Relaxed structures: Amm2 La4O4Se3(100) on R-3m SmSI(0001)

4 cells of La4O4Se3(100) on 6 of SmSI(0001), with [010] along [10-10]; the film is strained by +3.9% and −3.6% in the plane and +0.0% along its normal. The learned potential PET-MAD placed the film on the substrate, for up to three pairs of terminations. DFT then relaxed up to 6 Å on each side of the interface, with the rest of the substrate held and the rest of the film rigid, and the same atoms of each slab alone.

The interface (24 I, 48 La, 48 O, 24 S, 36 Se and 24 Sm atoms), relaxed in r2SCAN+rVV10:
204
Lattice="0 7.8925 0 -13.6701 0 0 0 0 60.48" pbc="T T F"
I -9.114 0.001 6.927
I -4.557 0.001 6.927
I 0 0.001 6.927
I -11.392 3.947 6.927
I -6.835 3.947 6.927
I -2.279 3.947 6.927
Sm -9.114 2.631 8.87
Sm -4.558 2.631 8.87
Sm -0.001 2.631 8.87
Sm -11.393 6.577 8.87
Sm -6.836 6.577 8.87
Sm -2.28 6.577 8.87
S -11.391 1.316 9.588
S -6.834 1.316 9.588
S -2.277 1.316 9.588
S -9.113 5.262 9.588
S -4.556 5.262 9.588
S 0.001 5.262 9.588
S -9.113 2.631 11.597
S -4.557 2.631 11.597
S 0 2.631 11.597
S -11.392 6.577 11.597
S -6.835 6.577 11.597
S -2.278 6.577 11.597
Sm -11.392 1.315 12.359
Sm -6.835 1.315 12.359
Sm -2.278 1.315 12.359
Sm -9.113 5.262 12.359
Sm -4.557 5.262 12.359
Sm 0 5.262 12.359
I -9.113 0 14.361
I -4.557 0 14.361
I 0 0 14.361
I -11.392 3.946 14.361
I -6.835 3.946 14.361
I -2.278 3.946 14.361
I -9.113 2.631 17.677
I -4.557 2.631 17.677
I 0 2.631 17.677
I -11.392 6.577 17.677
I -6.835 6.577 17.677
I -2.278 6.577 17.677
Sm -11.392 1.315 19.68
Sm -6.835 1.315 19.68
Sm -2.278 1.315 19.68
Sm -9.113 5.262 19.68
Sm -4.557 5.262 19.68
Sm 0 5.262 19.68
S -9.113 0 20.441
S -4.557 0 20.441
S 0 0 20.441
S -11.392 3.946 20.441
S -6.835 3.946 20.441
S -2.278 3.946 20.441
S -11.408 1.336 22.5
S -6.818 1.278 22.492
S -2.268 1.324 22.516
S -9.108 5.26 22.492
S -4.55 5.254 22.51
S -0.02 5.262 22.502
Sm -9.144 0.001 23.246
Sm -6.839 3.908 23.228
Sm -2.275 3.947 23.286
Sm -11.4 3.974 23.269
Sm -13.656 7.889 23.285
Sm -4.526 7.888 23.259
I -9.073 2.614 25.157
I -11.405 6.575 25.231
I -6.83 6.553 25.187
I -13.655 2.636 25.297
I -4.593 2.608 25.3
I -2.29 6.573 25.306
Se -9.776 0.611 28.185
Se -9.778 4.57 28.186
O -6.162 0.606 28.398
La -7.351 2.587 28.44
O -6.164 4.569 28.398
La -7.407 6.533 28.542
La -11.534 2.587 30.065
La -11.544 6.533 30.07
O -12.685 0.618 30.226
O -12.685 4.555 30.226
La -4.806 0.613 30.316
La -4.806 4.56 30.316
O -6.026 2.587 30.372
O -6.005 6.533 30.414
Se -2.276 6.533 30.785
Se -9.194 0.61 30.964
Se -9.195 4.564 30.967
Se -2.352 2.587 31.053
La -0.129 0.615 32.261
La -0.129 4.556 32.261
O -5.76 0.622 32.448
O -12.487 2.586 32.356
O -5.76 4.55 32.448
O -12.493 6.532 32.354
La -7.154 2.586 32.475
La -7.152 6.532 32.492
Se -2.564 6.527 33.218
Se -2.482 2.58 33.541
Se -9.257 0.61 33.583
Se -9.257 4.558 33.584
O -12.932 0.615 34.557
La -4.77 0.61 34.624
La -11.605 2.583 34.624
O -6.097 2.588 34.557
O -12.932 4.561 34.557
La -4.77 4.556 34.624
La -11.605 6.529 34.624
O -6.097 6.534 34.557
Se -9.893 0.579 36.638
O -6.109 0.618 36.636
La -0.505 0.642 36.635
O -12.944 2.591 36.636
La -7.34 2.615 36.635
Se -3.058 2.552 36.638
Se -9.893 4.525 36.638
O -6.109 4.564 36.636
La -0.505 4.588 36.635
O -12.944 6.538 36.636
Se -3.058 6.498 36.638
La -7.34 6.561 36.635
La -4.77 0.609 38.65
La -11.605 2.582 38.65
La -4.77 4.555 38.65
La -11.605 6.529 38.65
O -12.931 0.614 38.714
O -6.096 2.587 38.714
O -12.931 4.56 38.714
O -6.096 6.533 38.714
Se -9.266 0.633 39.665
Se -2.431 2.606 39.665
Se -9.266 4.579 39.665
Se -2.431 6.552 39.665
O -5.724 0.624 40.905
La -0.238 0.637 40.904
O -12.559 2.597 40.905
La -7.073 2.61 40.904
O -5.724 4.57 40.905
La -0.238 4.583 40.904
O -12.559 6.543 40.905
La -7.073 6.556 40.904
Se -9.265 0.633 42.148
Se -2.43 2.606 42.148
Se -9.265 4.579 42.148
Se -2.43 6.552 42.148
O -12.932 0.615 43.094
O -6.097 2.588 43.094
O -12.932 4.561 43.094
O -6.097 6.534 43.094
La -4.77 0.61 43.161
La -11.605 2.583 43.161
La -4.77 4.556 43.161
La -11.605 6.529 43.161
Se -9.893 0.579 45.175
O -6.109 0.618 45.173
La -0.505 0.642 45.172
O -12.944 2.591 45.173
La -7.34 2.615 45.172
Se -3.058 2.552 45.175
Se -9.893 4.525 45.175
O -6.109 4.564 45.173
La -0.505 4.588 45.172
O -12.944 6.538 45.173
Se -3.058 6.498 45.175
La -7.34 6.561 45.172
La -4.77 0.609 47.187
La -11.605 2.582 47.187
La -4.77 4.555 47.187
La -11.605 6.529 47.187
O -12.931 0.614 47.251
O -6.096 2.587 47.251
O -12.931 4.56 47.251
O -6.096 6.533 47.251
Se -9.266 0.633 48.202
Se -2.431 2.606 48.202
Se -9.266 4.579 48.202
Se -2.431 6.552 48.202
La -0.339 0.622 49.316
La -0.339 4.568 49.316
O -5.651 0.616 49.437
O -12.608 2.591 49.352
O -5.651 4.562 49.437
O -12.608 6.538 49.352
La -6.964 2.592 49.529
La -6.964 6.538 49.529
Se -9.193 0.629 50.719
Se -9.193 4.575 50.719
Se -2.367 2.601 50.824
Se -2.367 6.547 50.824
O -12.861 0.622 51.4
O -12.861 4.569 51.4
La -11.634 2.594 51.475
La -11.634 6.541 51.475
O -5.835 2.593 51.556
O -5.835 6.539 51.556
La -4.681 0.621 51.732
La -4.681 4.567 51.732
La -0.528 0.626 53.32
La -0.528 4.572 53.32
O -12.977 2.594 53.409
O -12.977 6.54 53.409
Se -2.9 2.604 53.638
Se -2.9 6.55 53.638

The strained slab of Amm2 La4O4Se3(100) alone (48 La, 48 O and 36 Se atoms), relaxed in r2SCAN+rVV10:
132
Lattice="0 7.8925 0 -13.6701 0 0 0 0 40.32" pbc="T T F"
Se -9.763 0.608 7.421
Se -9.763 4.555 7.421
O -6.165 0.606 7.635
O -6.165 4.555 7.635
La -7.387 2.581 7.734
La -7.388 6.527 7.738
La -11.528 2.58 9.319
La -11.536 6.526 9.318
O -12.675 0.61 9.49
O -12.675 4.549 9.49
La -4.82 0.606 9.57
O -6.035 2.58 9.636
La -4.821 4.555 9.57
O -6.032 6.527 9.644
Se -2.304 6.526 10.112
Se -9.185 0.605 10.204
Se -9.185 4.555 10.204
Se -2.368 2.58 10.348
La -0.122 0.607 11.521
La -0.122 4.55 11.521
O -12.483 2.579 11.616
O -12.485 6.525 11.612
O -5.758 0.61 11.699
La -7.157 2.579 11.739
O -5.758 4.549 11.699
La -7.156 6.525 11.742
Se -2.539 6.52 12.554
Se -9.255 0.603 12.831
Se -2.462 2.572 12.833
Se -9.255 4.551 12.831
O -12.926 0.607 13.811
O -6.091 2.58 13.811
O -12.926 4.553 13.811
O -6.091 6.527 13.811
La -4.764 0.602 13.878
La -11.599 2.575 13.878
La -4.764 4.548 13.878
La -11.599 6.522 13.878
Se -9.887 0.571 15.892
O -6.103 0.611 15.889
La -0.499 0.635 15.888
Se -3.052 2.545 15.892
O -12.938 2.584 15.889
La -7.334 2.608 15.888
Se -9.887 4.518 15.892
O -6.103 4.557 15.889
La -0.499 4.581 15.888
O -12.938 6.53 15.889
Se -3.052 6.491 15.892
La -7.334 6.554 15.888
La -4.764 0.602 17.904
La -11.599 2.575 17.904
La -4.764 4.548 17.904
La -11.599 6.521 17.904
O -12.925 0.606 17.968
O -6.09 2.579 17.968
O -12.925 4.553 17.968
O -6.09 6.526 17.968
Se -9.26 0.625 18.918
Se -2.425 2.598 18.918
Se -9.26 4.571 18.918
Se -2.425 6.544 18.918
O -5.719 0.616 20.159
La -0.232 0.63 20.158
O -12.554 2.589 20.159
La -7.067 2.603 20.158
O -5.719 4.562 20.159
La -0.232 4.576 20.158
O -12.554 6.535 20.159
La -7.067 6.549 20.158
Se -9.259 0.626 21.401
Se -2.424 2.599 21.401
Se -9.259 4.572 21.401
Se -2.424 6.545 21.401
O -12.926 0.607 22.348
O -6.091 2.58 22.348
O -12.926 4.553 22.348
O -6.091 6.527 22.348
La -4.764 0.602 22.415
La -11.599 2.575 22.415
La -4.764 4.548 22.415
La -11.599 6.522 22.415
Se -9.887 0.571 24.429
O -6.103 0.611 24.426
La -0.499 0.635 24.425
Se -3.052 2.545 24.429
O -12.938 2.584 24.426
La -7.334 2.608 24.425
Se -9.887 4.518 24.429
O -6.103 4.557 24.426
La -0.499 4.581 24.425
O -12.938 6.53 24.426
Se -3.052 6.491 24.429
La -7.334 6.554 24.425
La -4.764 0.602 26.441
La -11.599 2.575 26.441
La -4.764 4.548 26.441
La -11.599 6.521 26.441
O -12.925 0.606 26.505
O -6.09 2.579 26.505
O -12.925 4.553 26.505
O -6.09 6.526 26.505
Se -9.26 0.625 27.456
Se -2.425 2.598 27.456
Se -9.26 4.571 27.456
Se -2.425 6.544 27.456
La -0.333 0.615 28.57
O -12.602 2.584 28.606
La -0.333 4.561 28.57
O -12.602 6.53 28.606
O -5.646 0.608 28.691
O -5.646 4.555 28.691
La -6.958 2.585 28.783
La -6.958 6.531 28.783
Se -9.187 0.622 29.973
Se -9.187 4.568 29.973
Se -2.361 2.593 30.078
Se -2.361 6.54 30.078
O -12.856 0.615 30.654
La -11.629 2.587 30.729
O -12.856 4.561 30.654
La -11.629 6.533 30.729
O -5.83 2.585 30.81
O -5.83 6.532 30.81
La -4.675 0.613 30.986
La -4.675 4.559 30.986
La -0.522 0.619 32.574
La -0.522 4.565 32.574
O -12.971 2.587 32.663
O -12.971 6.533 32.663
Se -2.894 2.596 32.892
Se -2.894 6.542 32.892
